Relaxed structures from a DFT study of S on C's site next to interstitial H in SiC (P63mc); 4H polytype

They can include metastable forms, forms that only their symmetry keeps from distorting, and reference structures, such as a clean host or a free molecule. Many lattices were held, and may come from another functional. Learned potentials proposed many of the starting structures, and made any amorphous part.

A supercell with the defect (47 C, 1 H, 1 S and 48 Si atoms, charge +1), relaxed in r2SCAN:
97
Lattice="9.2337 5.3311 0 -9.2337 5.3311 0 0 5.3311 10.0772" pbc="T T T"
Si -4.611 2.666 0.001
Si 4.612 2.666 0.001
Si -3.075 5.332 0
Si 3.076 5.332 0
C -1.605 2.676 1.849
C 1.605 2.676 1.847
C -6.119 5.328 1.887
C -3.068 5.329 1.886
C 3.069 5.331 1.888
C 6.118 5.327 1.887
C 0 5.382 1.859
C -4.616 7.993 1.893
C -1.556 7.978 1.888
C 1.556 7.979 1.888
C 4.614 7.993 1.893
S -0.001 10.715 1.885
Si -4.576 4.433 2.522
Si 4.577 4.433 2.523
Si -1.513 4.451 2.531
Si 1.516 4.451 2.53
Si -6.145 7.109 2.524
Si -3.094 7.08 2.523
Si 0.001 7.114 2.525
Si 3.097 7.081 2.523
Si 6.145 7.109 2.525
Si -1.751 9.658 2.602
Si 1.752 9.658 2.601
Si 0.001 2.249 2.674
H 0.001 3.651 3.214
C -1.562 4.459 4.436
C 1.563 4.458 4.435
C -6.154 7.105 4.416
C -3.081 7.107 4.416
C 0.001 7.115 4.418
C 3.083 7.108 4.417
C 6.155 7.105 4.416
C -4.616 9.771 4.415
C -1.557 9.763 4.436
C 1.558 9.763 4.436
C 4.618 9.772 4.415
C 0.001 12.435 4.469
Si -3.089 5.335 5.047
Si 0 5.334 5.042
Si 3.091 5.336 5.047
Si -4.617 7.998 5.041
Si 4.618 7.999 5.041
Si 0 10.658 5.041
Si -7.676 8.006 5.063
Si -1.544 7.981 5.052
Si 1.545 7.982 5.052
Si 7.677 8.006 5.063
Si -3.095 10.671 5.055
Si 3.096 10.671 5.055
C 0 5.333 6.936
C -4.618 7.998 6.927
C -1.543 8.001 6.927
C 1.542 8.002 6.927
C 4.617 7.999 6.927
C -6.142 10.664 6.929
C -3.082 10.665 6.931
C 0 10.658 6.924
C 3.081 10.665 6.931
C 6.141 10.664 6.929
C -1.551 13.327 6.935
C 1.55 13.327 6.936
Si -1.563 6.229 7.525
Si 1.561 6.229 7.525
Si -0.001 14.196 7.526
Si -6.149 8.89 7.56
Si -3.085 8.891 7.556
Si -0.001 8.886 7.558
Si 3.083 8.891 7.556
Si 6.147 8.89 7.56
Si -1.543 11.549 7.555
Si 1.541 11.549 7.555
Si -4.614 11.558 7.563
Si 4.612 11.558 7.563
C -1.561 6.229 9.42
C 1.561 6.229 9.421
C -3.083 8.89 9.444
C 3.082 8.891 9.444
C -1.543 11.555 9.445
C 1.542 11.555 9.445
C 0 14.194 9.427
C -6.151 8.887 9.454
C -0.001 8.89 9.453
C 6.15 8.887 9.454
C -4.615 11.555 9.456
C 4.615 11.556 9.456
Si 0.001 5.333 9.782
Si -1.547 8.008 10.061
Si 1.548 8.008 10.061
Si -6.141 10.656 10.067
Si 0 10.677 10.067
Si 6.142 10.656 10.067
Si -1.553 13.323 10.065
Si 1.554 13.323 10.065

A supercell with the defect (47 C, 1 H, 1 S and 48 Si atoms, charge +1), relaxed in HSE06:
97
Lattice="9.2337 5.3311 0 -9.2337 5.3311 0 0 5.3311 10.0772" pbc="T T T"
Si -4.611 2.666 0.001
Si 4.612 2.666 0.001
C 1.604 2.678 1.849
C -1.604 2.678 1.851
C -6.119 5.328 1.887
C -3.069 5.33 1.885
C 3.07 5.332 1.887
C 6.119 5.328 1.887
C 0 5.379 1.861
C -4.615 7.993 1.893
C -1.556 7.977 1.888
C 1.556 7.978 1.887
C 4.614 7.993 1.893
S -0.001 10.716 1.884
Si -4.576 4.434 2.522
Si 4.578 4.434 2.522
Si -1.516 4.453 2.53
Si 1.518 4.453 2.529
Si -6.145 7.109 2.525
Si -3.095 7.08 2.522
Si 0.001 7.113 2.525
Si 3.097 7.081 2.523
Si 6.145 7.109 2.525
Si -1.751 9.657 2.602
Si 1.752 9.657 2.601
Si 0.001 2.256 2.678
H 0.001 3.652 3.236
C -1.562 4.459 4.435
C 1.563 4.458 4.434
C -6.153 7.105 4.417
C -3.081 7.107 4.416
C 0.001 7.114 4.418
C 3.083 7.108 4.416
C 6.155 7.104 4.416
C -4.615 9.771 4.414
C -1.557 9.763 4.437
C 1.558 9.762 4.436
C 4.618 9.772 4.414
C 0.001 12.433 4.47
Si -3.09 5.335 5.047
Si 0 5.333 5.041
Si 3.092 5.336 5.047
Si -4.617 7.998 5.04
Si 4.618 7.999 5.041
Si 0 10.656 5.041
Si -7.677 8.006 5.061
Si -1.544 7.981 5.051
Si 1.545 7.981 5.052
Si 7.677 8.006 5.061
Si -3.095 10.67 5.055
Si 3.095 10.67 5.055
C 0 5.332 6.937
C -4.618 7.998 6.927
C -1.543 8.001 6.927
C 1.542 8.002 6.927
C 4.617 7.999 6.927
C -6.142 10.664 6.929
C -3.082 10.665 6.931
C 0 10.657 6.924
C 3.081 10.665 6.931
C 6.141 10.664 6.929
C -1.551 13.327 6.935
C 1.55 13.327 6.935
Si -1.563 6.229 7.525
Si 1.561 6.229 7.525
Si -0.001 14.195 7.525
Si -6.149 8.89 7.559
Si -3.085 8.891 7.556
Si -0.001 8.885 7.559
Si 3.083 8.891 7.556
Si 6.147 8.89 7.56
Si -1.543 11.549 7.555
Si 1.541 11.549 7.555
Si -4.614 11.558 7.563
Si 4.612 11.558 7.563
C -1.562 6.229 9.42
C 1.562 6.229 9.421
C -3.083 8.89 9.444
C 3.082 8.891 9.444
C -1.542 11.555 9.445
C 1.542 11.554 9.445
C 0 14.193 9.426
C -6.151 8.887 9.454
C -0.001 8.89 9.453
C 6.15 8.887 9.454
C -4.615 11.555 9.456
C 4.615 11.556 9.455
Si 0.001 5.332 9.779
Si -1.547 8.008 10.061
Si 1.548 8.009 10.061
Si -6.141 10.656 10.066
Si -3.075 10.663 10.076
Si 0 10.677 10.067
Si 3.076 10.663 10.076
Si 6.142 10.657 10.066
Si -1.553 13.323 10.064
Si 1.554 13.323 10.064

A supercell with the defect (47 C, 1 H, 1 S and 48 Si atoms, charge +1), relaxed in PBEsol:
97
Lattice="9.2337 5.3311 0 -9.2337 5.3311 0 0 5.3311 10.0772" pbc="T T T"
Si -4.611 2.667 0.001
Si 4.613 2.666 0.001
C 1.606 2.677 1.848
C -1.605 2.677 1.851
C -6.118 5.33 1.886
C -3.069 5.33 1.884
C 3.069 5.332 1.887
C 6.117 5.329 1.886
C 0 5.379 1.86
C -4.615 7.994 1.893
C -1.554 7.976 1.886
C 1.555 7.976 1.886
C 4.613 7.994 1.893
S -0.001 10.721 1.885
Si -4.577 4.433 2.522
Si 4.578 4.433 2.523
Si -1.516 4.453 2.53
Si 1.519 4.453 2.529
Si -6.144 7.109 2.525
Si -3.094 7.081 2.522
Si 0.001 7.114 2.526
Si 3.097 7.082 2.523
Si 6.143 7.108 2.525
Si -1.753 9.656 2.603
Si 1.754 9.656 2.602
Si 0.001 2.245 2.674
H 0.002 3.662 3.248
C -1.562 4.458 4.435
C 1.563 4.458 4.434
C -6.153 7.105 4.416
C -3.08 7.107 4.415
C 0.001 7.115 4.418
C 3.083 7.108 4.416
C 6.154 7.104 4.415
C -4.615 9.77 4.413
C -1.556 9.763 4.439
C 1.558 9.763 4.438
C 4.618 9.772 4.413
C 0.001 12.432 4.471
Si -3.09 5.336 5.047
Si 0.001 5.334 5.041
Si 3.092 5.336 5.047
Si -4.617 7.998 5.04
Si 4.618 7.999 5.041
Si 0 10.655 5.042
Si -7.676 8.006 5.06
Si -1.544 7.981 5.052
Si 1.545 7.981 5.052
Si 7.677 8.006 5.06
Si -3.096 10.67 5.055
Si 3.096 10.671 5.055
C -0.001 5.332 6.939
C -4.618 7.998 6.926
C -1.543 8.002 6.927
C 1.542 8.002 6.927
C 4.617 7.999 6.926
C -6.141 10.663 6.929
C -3.082 10.665 6.931
C -0.001 10.657 6.924
C 3.081 10.665 6.931
C 6.14 10.663 6.929
C -1.552 13.327 6.934
C 1.551 13.327 6.935
Si -1.564 6.229 7.525
Si 1.561 6.229 7.525
Si -0.001 14.195 7.525
Si -6.149 8.89 7.56
Si -3.086 8.891 7.555
Si -0.001 8.885 7.559
Si 3.083 8.891 7.556
Si 6.147 8.89 7.56
Si -1.543 11.549 7.554
Si 1.541 11.549 7.555
Si -4.614 11.559 7.563
Si 4.612 11.559 7.563
C -1.564 6.231 9.421
C 1.564 6.23 9.421
C -3.083 8.891 9.444
C 3.083 8.891 9.444
C -1.542 11.554 9.444
C 1.542 11.554 9.444
C 0 14.19 9.427
C -6.151 8.887 9.454
C 0 8.89 9.453
C 6.15 8.887 9.454
C -4.614 11.556 9.456
C 4.614 11.556 9.455
Si 0.001 5.332 9.776
Si -1.547 8.008 10.06
Si 1.548 8.008 10.06
Si -6.141 10.657 10.066
Si -3.075 10.663 10.075
Si 0 10.676 10.066
Si 3.076 10.663 10.076
Si 6.142 10.657 10.066
Si -1.553 13.322 10.064
Si 1.554 13.322 10.064

A supercell with the defect (47 C, 1 H, 1 S and 48 Si atoms, charge +1), relaxed in RPBE:
97
Lattice="9.2337 5.3311 0 -9.2337 5.3311 0 0 5.3311 10.0772" pbc="T T T"
Si -4.612 2.667 0.001
Si 4.613 2.666 0.001
C -1.606 2.676 1.849
C 1.607 2.676 1.847
C -6.118 5.33 1.886
C -3.068 5.329 1.885
C 3.069 5.331 1.887
C 6.117 5.33 1.886
C 0 5.38 1.859
C -4.614 7.994 1.893
C -1.554 7.976 1.886
C 1.555 7.977 1.886
C 4.613 7.994 1.892
S -0.001 10.721 1.886
Si -4.577 4.434 2.522
Si 4.578 4.434 2.523
Si -1.515 4.452 2.53
Si 1.517 4.452 2.53
Si -6.144 7.109 2.525
Si -3.094 7.081 2.522
Si 0.001 7.114 2.526
Si 3.096 7.082 2.524
Si 6.143 7.109 2.526
Si -1.753 9.657 2.603
Si 1.753 9.657 2.602
Si 0.001 2.246 2.675
H 0.002 3.657 3.236
C -1.563 4.459 4.436
C 1.564 4.459 4.435
C -6.153 7.105 4.416
C -3.081 7.107 4.415
C 0.001 7.114 4.418
C 3.083 7.108 4.416
C 6.155 7.105 4.415
C -4.615 9.771 4.414
C -1.556 9.763 4.439
C 1.557 9.763 4.438
C 4.618 9.772 4.414
C 0.001 12.431 4.471
Si -3.091 5.336 5.047
Si 0.001 5.333 5.041
Si 3.093 5.337 5.047
Si -4.617 7.998 5.04
Si 4.618 7.999 5.041
Si 0 10.655 5.042
Si -7.677 8.006 5.061
Si -1.544 7.981 5.052
Si 1.545 7.981 5.052
Si 7.677 8.006 5.061
Si -3.095 10.671 5.055
Si 3.095 10.671 5.055
C -0.001 5.332 6.939
C -4.618 7.998 6.926
C -1.543 8.002 6.927
C 1.542 8.002 6.928
C 4.617 7.999 6.926
C -6.141 10.663 6.929
C -3.082 10.665 6.931
C -0.001 10.657 6.925
C 3.08 10.665 6.931
C 6.14 10.664 6.929
C -1.552 13.327 6.935
C 1.55 13.327 6.935
Si -1.564 6.229 7.525
Si 1.561 6.229 7.525
Si -0.001 14.195 7.526
Si -6.149 8.89 7.56
Si -3.086 8.891 7.556
Si -0.001 8.885 7.559
Si 3.084 8.891 7.556
Si 6.147 8.89 7.56
Si -1.543 11.549 7.555
Si 1.541 11.549 7.555
Si -4.614 11.559 7.563
Si 4.612 11.559 7.564
C -1.564 6.231 9.421
C 1.564 6.23 9.421
C -3.083 8.891 9.443
C 3.083 8.891 9.444
C -1.543 11.554 9.444
C 1.542 11.554 9.444
C 0 14.19 9.427
C -6.151 8.887 9.454
C -0.001 8.89 9.453
C 6.15 8.888 9.454
C -4.614 11.556 9.456
C 4.614 11.556 9.455
Si 0.001 5.332 9.776
Si -1.547 8.008 10.06
Si 1.548 8.009 10.06
Si -6.141 10.657 10.066
Si -3.075 10.663 10.076
Si 0 10.676 10.066
Si 3.076 10.663 10.076
Si 6.142 10.657 10.066
Si -1.553 13.322 10.064
Si 1.554 13.322 10.064

A supercell with the defect (79 C, 1 H, 1 S and 80 Si atoms, charge +1), relaxed in r2SCAN:
161
Lattice="-6.1558 10.6622 0 7.6948 -2.6655 -10.0772 -12.3116 -5.3311 0" pbc="T T T"
Si 0 -5.328 -10.073
Si -7.691 -2.667 -10.075
Si -1.539 -2.661 -10.07
Si -3.074 -0.001 -10.075
Si 0.001 0.001 -10.076
Si 1.542 2.666 -10.075
C -6.222 -5.322 -8.231
C -3.012 -5.317 -8.227
C -7.692 -2.668 -8.189
C -1.54 -2.653 -8.186
C 1.525 -2.662 -8.19
C 4.581 -2.671 -8.193
C -4.619 -2.618 -8.221
C -9.221 -0.024 -8.191
C -6.156 0.006 -8.188
C -3.073 0.007 -8.188
C 0 0.005 -8.189
C 3.069 -0.001 -8.188
S -10.772 2.722 -8.198
C -7.66 2.665 -8.19
C -4.603 2.668 -8.19
C -1.538 2.657 -8.191
C 1.541 2.669 -8.187
C -6.149 5.332 -8.185
C -3.081 5.328 -8.188
C -0.013 5.305 -8.191
Si -0.014 -3.548 -7.557
Si -7.674 -0.919 -7.555
Si -4.613 -0.878 -7.567
Si -1.538 -0.885 -7.559
Si 1.531 -0.885 -7.56
Si 4.601 -0.884 -7.555
Si -6.119 1.774 -7.555
Si -3.072 1.773 -7.558
Si 0.003 1.775 -7.559
Si 3.083 1.778 -7.558
Si -4.618 4.442 -7.555
Si -1.56 4.413 -7.557
Si -7.681 4.45 -7.55
Si -3.119 7.103 -7.558
Si -6.134 -3.548 -7.548
Si -3.097 -3.538 -7.549
Si -9.026 1.66 -7.475
Si 1.54 4.432 -7.545
Si -0.208 6.99 -7.477
Si -4.617 -5.74 -7.399
H -4.618 -4.346 -6.857
C -7.695 -6.221 -5.662
C -9.237 -3.552 -5.663
C -10.773 -0.884 -5.658
C -7.696 -0.888 -5.66
C -4.62 -0.885 -5.669
C -1.538 -0.882 -5.663
C 1.537 -0.887 -5.665
C -6.152 1.779 -5.661
C -3.079 1.778 -5.665
C -0.001 1.78 -5.664
C -7.694 4.443 -5.657
C -4.618 4.443 -5.662
C -1.542 4.44 -5.665
C -6.155 7.11 -5.662
C -3.081 7.108 -5.665
C -6.179 -3.539 -5.641
C -3.058 -3.537 -5.642
C -12.33 1.764 -5.64
C -9.216 1.767 -5.639
C -10.773 4.438 -5.603
Si -6.171 -5.319 -5.005
Si -7.704 -2.661 -5.025
Si -4.618 -2.658 -5.031
Si -1.531 -2.656 -5.035
Si -9.229 -0.017 -5.018
Si -6.152 -0.001 -5.037
Si -3.082 -0.001 -5.05
Si -0.001 0.002 -5.049
Si 3.078 0.002 -5.047
Si -10.772 2.662 -5.031
Si -7.675 2.676 -5.018
Si -4.613 2.667 -5.037
Si -1.542 2.664 -5.045
Si 1.538 2.665 -5.044
Si -9.217 5.345 -5.005
Si -6.152 5.335 -5.037
Si -3.082 5.33 -5.04
Si -0.005 5.311 -5.019
Si -4.619 7.997 -5.046
Si -1.557 8.005 -5.022
C -9.226 -5.333 -3.159
C -10.771 -2.658 -3.158
C -3.087 -0.003 -3.162
C -10.773 2.659 -3.151
C -4.618 2.665 -3.151
C -1.542 2.671 -3.16
C -3.078 5.332 -3.155
C -4.61 7.993 -3.158
C -7.699 -2.663 -3.14
C -4.618 -2.664 -3.144
C -12.313 -0.003 -3.143
C -9.233 0 -3.144
C -6.158 0 -3.149
C 0.001 0 -3.15
C -13.852 2.666 -3.144
C -7.692 2.667 -3.141
C -12.316 5.333 -3.129
C -9.228 5.333 -3.129
C -6.154 5.332 -3.148
C -7.694 7.995 -3.149
Si -10.752 -4.432 -2.56
Si -1.56 0.897 -2.562
Si -6.152 8.864 -2.555
Si -7.695 -4.438 -2.512
Si -12.312 -1.779 -2.52
Si -9.23 -1.774 -2.514
Si -6.157 -1.776 -2.515
Si -3.079 -1.778 -2.525
Si -13.854 0.887 -2.518
Si -10.77 0.886 -2.514
Si -7.692 0.888 -2.514
Si -4.621 0.889 -2.522
Si -15.388 3.555 -2.523
Si -12.31 3.552 -2.513
Si -9.232 3.552 -2.513
Si -6.152 3.556 -2.514
Si -3.083 3.557 -2.525
Si -10.771 6.223 -2.511
Si -7.689 6.219 -2.513
Si -4.615 6.216 -2.522
C -10.75 -4.434 -0.662
C -1.561 0.895 -0.664
C -6.153 8.862 -0.652
C -12.311 -1.776 -0.626
C -9.229 -1.773 -0.627
C -6.156 -1.776 -0.621
C -13.854 0.89 -0.631
C -10.767 0.89 -0.629
C -7.694 0.89 -0.623
C -4.618 0.889 -0.625
C -15.386 3.554 -0.627
C -12.308 3.552 -0.621
C -9.232 3.553 -0.623
C -6.154 3.556 -0.621
C -3.083 3.557 -0.636
C -13.85 6.221 -0.618
C -10.771 6.22 -0.62
C -7.691 6.22 -0.619
C -4.615 6.22 -0.625
C -9.235 8.883 -0.627
Si 0.001 0.001 -0.298
Si -10.764 -2.653 -0.014
Si -12.311 0.014 -0.008
Si -6.162 0.001 -0.001
Si -3.092 -0.009 -0.014
Si -16.914 2.659 -0.01
Si -13.845 2.662 0
Si -4.618 2.667 0
Si -1.548 2.676 -0.018
Si -15.377 5.324 -0.01
Si -12.307 5.33 0
Si -9.234 5.327 -0.001
Si -10.778 7.994 0
Si -7.706 7.99 -0.012
